Relaxed crystal structures

NiPd (Fd-3m), relaxed in r2SCAN:
{"group": "Fd-3m", "origin": 2, "cell": {"a": 7.469}, "sites": [["Ni", "16c", 0, 0, 0], ["Pd", "16d", 0.5, 0.5, 0.5]]}

NiPd (I41/amd), relaxed in r2SCAN:
{"group": "I4_1/amd", "origin": 1, "cell": {"a": 3.692, "c": 7.581}, "sites": [["Ni", "4a", 0, 0, 0], ["Pd", "4b", 0, 0, 0.5]]}
